Relaxed surfaces of LaSrTeSb (P4/mmm)

Miller indices refer to the conventional cell with roughly a = 4.6 Å, c = 6.6 Å. A slab's termination, or an adsorbate's site, needn't be the most stable one. Unless it was free, the lattice is the bulk crystal's, which may come from another functional.

A (001) slab (2 La, 2 Sb, 2 Sr and 2 Te atoms), relaxed in r2SCAN+rVV10 with the first 4 atoms held:
8
Lattice="4.6471 0 0 0 4.6471 0 0 0 25.5722" pbc="T T F"
Te 0 0 11.131
Sr 2.324 2.324 11.131
La 0 0 14.441
Sb 2.324 2.324 14.441
Sb 2.324 2.324 7.77
La 0 0 7.913
Sr 2.324 2.324 17.679
Te 0 0 17.789

A (110) slab (5 La, 5 Sb, 5 Sr and 5 Te atoms), relaxed in r2SCAN+rVV10:
20
Lattice="6.5719 0 0 0 6.6215 0 0 0 28.7839" pbc="T T F"
Te 0 3.311 7.653
Sr 3.286 3.311 7.818
Sb 3.286 0 7.878
La 0 0 7.978
Sb 0 0 11.127
La 3.286 0 11.108
Sr 0 3.311 11.052
Te 3.286 3.311 11.102
La 0 0 14.392
Sb 3.286 0 14.392
Te 0 3.311 14.392
Sr 3.286 3.311 14.392
Sb 0 0 17.657
La 3.286 0 17.676
Sr 0 3.311 17.732
Te 3.286 3.311 17.682
La 0 0 20.805
Sb 3.286 0 20.906
Sr 3.286 3.311 20.966
Te 0 3.311 21.131

A (100) slab (6 La, 6 Sb, 6 Sr and 6 Te atoms), relaxed in r2SCAN+rVV10:
24
Lattice="6.6215 0 0 0 9.2941 0 0 0 29.5812" pbc="T T F"
Te 3.311 0 7.689
La 0 0 8.158
Sr 3.311 2.221 10.124
Sr 3.311 7.073 10.124
Sb 0 2.289 10.173
Sb 0 7.005 10.173
La 0 4.647 12.407
Te 3.311 4.647 12.366
La 0 0 12.53
Te 3.311 0 12.502
Sb 0 2.324 14.791
Sr 3.311 2.324 14.791
Sb 0 6.971 14.791
Sr 3.311 6.971 14.791
La 0 4.647 17.051
Te 3.311 4.647 17.079
La 0 0 17.174
Te 3.311 0 17.215
Sb 0 2.358 19.408
Sb 0 6.936 19.408
Sr 3.311 2.426 19.458
Sr 3.311 6.868 19.458
La 0 4.647 21.423
Te 3.311 4.647 21.892

A (210) slab (14 La, 14 Sb, 14 Sr and 14 Te atoms), relaxed in r2SCAN+rVV10:
56
Lattice="6.6215 0 0 0 20.7823 0 0 0 30.1876" pbc="T T F"
Sr 3.311 19.99 7.809
Sb 0 19.967 7.867
Te 3.311 2.253 8.74
Te 3.311 12.463 8.692
La 0 2.097 9.022
La 0 12.65 9.089
Sb 0 15.547 9.91
Sr 3.311 15.502 9.905
Sb 0 5.209 10.039
Sr 3.311 5.212 9.99
Te 3.311 8.329 10.842
La 0 18.724 10.769
Te 3.311 18.67 10.798
La 0 8.166 11.12
Sr 3.311 1.039 11.92
Sb 0 11.397 11.949
Sr 3.311 11.416 11.875
Sb 0 1.026 12.01
Te 3.311 14.533 13.024
La 0 14.61 13.013
La 0 4.103 13.079
Te 3.311 4.125 13.082
Sr 3.311 7.276 14.032
Sb 0 17.689 13.982
Sr 3.311 17.692 13.979
Sb 0 7.278 14.116
La 0 0 15.094
Te 3.311 0 15.094
La 0 10.391 15.094
Te 3.311 10.391 15.094
Sb 0 13.505 16.072
Sb 0 3.093 16.205
Sr 3.311 3.091 16.208
Sr 3.311 13.507 16.155
La 0 16.679 17.109
Te 3.311 16.657 17.106
La 0 6.172 17.174
Te 3.311 6.249 17.164
Sb 0 9.386 18.239
Sb 0 19.757 18.178
Sr 3.311 9.366 18.313
Sr 3.311 19.743 18.267
La 0 12.616 19.068
Te 3.311 12.454 19.345
La 0 2.058 19.419
Te 3.311 2.113 19.39
Sb 0 15.573 20.148
Sr 3.311 15.57 20.198
Sb 0 5.235 20.278
Sr 3.311 5.281 20.283
La 0 8.132 21.099
La 0 18.685 21.165
Te 3.311 18.529 21.448
Te 3.311 8.32 21.496
Sb 0 0.816 22.32
Sr 3.311 0.792 22.379

A (111) slab (5 La, 5 Sb, 5 Sr and 5 Te atoms), relaxed in r2SCAN+rVV10 with the first 8 atoms held:
20
Lattice="6.5719 0 0 3.286 7.392 0 0 0 28.8855" pbc="T T F"
Te 3.286 1.505 12.235
Sr 6.572 1.505 12.235
La 3.286 4.471 13.707
Sb 6.572 4.471 13.707
Sr 3.286 0.044 15.179
Te 6.572 0.044 15.179
Sb 3.286 3.01 16.65
La 6.572 3.01 16.65
Sb 6.572 7.332 7.851
La 6.572 0.119 8.06
Te 6.572 2.988 9.215
Sr 3.286 2.883 9.29
Sb 3.286 5.886 10.74
La 6.572 5.923 10.71
Te 6.572 5.976 18.231
Sr 3.286 5.939 18.274
Sb 6.572 1.532 19.508
La 3.286 1.663 19.458
Sr 6.572 4.291 21.025
Te 3.286 4.293 21.244

A (210) slab (7 La, 7 Sb, 7 Sr and 7 Te atoms), relaxed in r2SCAN+rVV10 with the first 12 atoms held:
28
Lattice="6.6215 0 0 0 10.3911 0 0 0 29.1485" pbc="T T F"
Sb 0 1.039 11.976
Sr 3.311 1.039 11.976
La 0 4.156 13.016
Te 3.311 4.156 13.016
Sb 0 7.274 14.055
Sr 3.311 7.274 14.055
La 0 0 15.094
Te 3.311 0 15.094
Sb 0 3.117 16.133
Sr 3.311 3.117 16.133
La 0 6.235 17.172
Te 3.311 6.235 17.172
Sb 0 9.523 7.902
Sr 3.311 9.548 7.859
Te 3.311 2.203 8.748
La 0 2.079 8.989
Sr 3.311 5.176 9.928
Sb 0 5.137 9.989
La 0 8.28 10.8
Te 3.311 8.306 10.89
Sb 0 9.365 18.317
Sr 3.311 9.36 18.329
La 0 2.169 19.082
Te 3.311 2.08 19.368
Sb 0 5.143 20.28
Sr 3.311 5.2 20.273
La 0 8.062 21.139
Te 3.311 8.244 21.517
